Relaxed structures: FePd3Cu

In FePd3Cu, every Cu atom was replaced by Ag or Au. Each began in the structure of FePd3Cu, and the atoms and the lattice relaxed within its symmetry.

FePd3Cu (Cmcm), spin-polarized, relaxed in r2SCAN+rVV10:
{"group": "Cmcm", "cell": {"a": 3.928, "b": 17.725, "c": 3.913}, "sites": [["Cu", "4c", 0, 0.348, 0.25], ["Fe", "4c", 0, 0.1517, 0.25], ["Pd", "4c", 0, 0.0571, 0.75], ["Pd", "4c", 0, 0.25, 0.75], ["Pd", "4c", 0, 0.4437, 0.75]]}

FePd3Cu (Cmcm), spin-polarized, relaxed in HSE06:
{"group": "Cmcm", "cell": {"a": 4.004, "b": 17.517, "c": 3.997}, "sites": [["Cu", "4c", 0, 0.3481, 0.25], ["Fe", "4c", 0, 0.1513, 0.25], ["Pd", "4c", 0, 0.0578, 0.75], ["Pd", "4c", 0, 0.25, 0.75], ["Pd", "4c", 0, 0.4434, 0.75]]}

FePd3Cu (Cmcm), spin-polarized, relaxed in HISS (doubtful: it relaxed to a cell whose proportions differ from the given one's by over 8%):
{"group": "Cmcm", "cell": {"a": 4.148, "b": 16.644, "c": 4.152}, "sites": [["Cu", "4c", 0, 0.3481, 0.25], ["Fe", "4c", 0, 0.1515, 0.25], ["Pd", "4c", 0, 0.0572, 0.75], ["Pd", "4c", 0, 0.2509, 0.75], ["Pd", "4c", 0, 0.4428, 0.75]]}

FePd3Ag (Cmcm), spin-polarized, relaxed in r2SCAN+rVV10:
{"group": "Cmcm", "cell": {"a": 3.986, "b": 18.613, "c": 3.964}, "sites": [["Ag", "4c", 0, 0.3494, 0.75], ["Fe", "4c", 0, 0.1498, 0.75], ["Pd", "4c", 0, 0.0529, 0.25], ["Pd", "4c", 0, 0.2497, 0.25], ["Pd", "4c", 0, 0.4479, 0.25]]}

FePd3Ag (Cmcm), spin-polarized, relaxed in HSE06:
{"group": "Cmcm", "cell": {"a": 4.128, "b": 18.089, "c": 4.117}, "sites": [["Ag", "4c", 0, 0.3496, 0.75], ["Fe", "4c", 0, 0.1488, 0.75], ["Pd", "4c", 0, 0.0528, 0.25], ["Pd", "4c", 0, 0.2492, 0.25], ["Pd", "4c", 0, 0.4487, 0.25]]}

FePd3Ag (Cmcm), spin-polarized, relaxed in HISS (doubtful: it relaxed to a cell whose proportions differ from the given one's by over 8%):
{"group": "Cmcm", "cell": {"a": 4.211, "b": 17.541, "c": 4.197}, "sites": [["Ag", "4c", 0, 0.3496, 0.25], ["Fe", "4c", 0, 0.1487, 0.25], ["Pd", "4c", 0, 0.0532, 0.75], ["Pd", "4c", 0, 0.249, 0.75], ["Pd", "4c", 0, 0.4484, 0.75]]}

FePd3Au (Cmcm), spin-polarized, relaxed in PBEsol:
{"group": "Cmcm", "cell": {"a": 3.927, "b": 19.057, "c": 3.898}, "sites": [["Au", "4c", 0, 0.3499, 0.25], ["Fe", "4c", 0, 0.15, 0.25], ["Pd", "4c", 0, 0.0522, 0.75], ["Pd", "4c", 0, 0.2496, 0.75], ["Pd", "4c", 0, 0.449, 0.75]]}

FePd3Au (Cmcm), spin-polarized, relaxed in r2SCAN+rVV10:
{"group": "Cmcm", "cell": {"a": 3.966, "b": 18.965, "c": 3.937}, "sites": [["Au", "4c", 0, 0.3499, 0.25], ["Fe", "4c", 0, 0.1498, 0.25], ["Pd", "4c", 0, 0.0524, 0.75], ["Pd", "4c", 0, 0.2496, 0.75], ["Pd", "4c", 0, 0.4488, 0.75]]}

FePd3Au (Cmcm), spin-polarized, relaxed in HSE06:
{"group": "Cmcm", "cell": {"a": 4.016, "b": 18.788, "c": 4.017}, "sites": [["Au", "4c", 0, 0.3499, 0.25], ["Fe", "4c", 0, 0.1491, 0.25], ["Pd", "4c", 0, 0.0528, 0.75], ["Pd", "4c", 0, 0.25, 0.75], ["Pd", "4c", 0, 0.4483, 0.75]]}

FePd3Au (Cmcm), spin-polarized, relaxed in HISS:
{"group": "Cmcm", "cell": {"a": 4.097, "b": 18.423, "c": 4.099}, "sites": [["Au", "4c", 0, 0.35, 0.75], ["Fe", "4c", 0, 0.1484, 0.75], ["Pd", "4c", 0, 0.0523, 0.25], ["Pd", "4c", 0, 0.249, 0.25], ["Pd", "4c", 0, 0.4494, 0.25]]}

FePd3Au (Cmcm), held on the lattice of FePd3Cu, spin-polarized, relaxed in r2SCAN:
{"group": "Cmcm", "cell": {"a": 3.948, "b": 17.785, "c": 3.932}, "sites": [["Au", "4c", 0, 0.3499, 0.75], ["Fe", "4c", 0, 0.1497, 0.75], ["Pd", "4c", 0, 0.052, 0.25], ["Pd", "4c", 0, 0.2497, 0.25], ["Pd", "4c", 0, 0.4487, 0.25]]}

FePd3Au (Cmcm), held on the lattice of FePd3Cu, spin-polarized, relaxed in PBEsol:
{"group": "Cmcm", "cell": {"a": 3.885, "b": 17.89, "c": 3.871}, "sites": [["Au", "4c", 0, 0.3499, 0.75], ["Fe", "4c", 0, 0.15, 0.75], ["Pd", "4c", 0, 0.0518, 0.25], ["Pd", "4c", 0, 0.2498, 0.25], ["Pd", "4c", 0, 0.4488, 0.25]]}

FePd3Au (Cmcm), held on the lattice of FePd3Cu, spin-polarized, relaxed in r2SCAN+rVV10:
{"group": "Cmcm", "cell": {"a": 3.928, "b": 17.722, "c": 3.913}, "sites": [["Au", "4c", 0, 0.3499, 0.25], ["Fe", "4c", 0, 0.1498, 0.25], ["Pd", "4c", 0, 0.0519, 0.75], ["Pd", "4c", 0, 0.2497, 0.75], ["Pd", "4c", 0, 0.4488, 0.75]]}

FePd3Au (Cmcm), held on the lattice of FePd3Cu, spin-polarized, relaxed in HSE06:
{"group": "Cmcm", "cell": {"a": 4.004, "b": 17.517, "c": 3.997}, "sites": [["Au", "4c", 0, 0.3501, 0.75], ["Fe", "4c", 0, 0.1492, 0.75], ["Pd", "4c", 0, 0.0525, 0.25], ["Pd", "4c", 0, 0.2498, 0.25], ["Pd", "4c", 0, 0.4485, 0.25]]}

FePd3Au (Cmcm), held on the lattice of FePd3Cu, spin-polarized, relaxed in HISS (doubtful: it relaxed to a cell whose proportions differ from the given one's by over 8%):
{"group": "Cmcm", "cell": {"a": 4.148, "b": 16.657, "c": 4.146}, "sites": [["Au", "4c", 0, 0.3504, 0.75], ["Fe", "4c", 0, 0.1487, 0.75], ["Pd", "4c", 0, 0.0526, 0.25], ["Pd", "4c", 0, 0.249, 0.25], ["Pd", "4c", 0, 0.4494, 0.25]]}
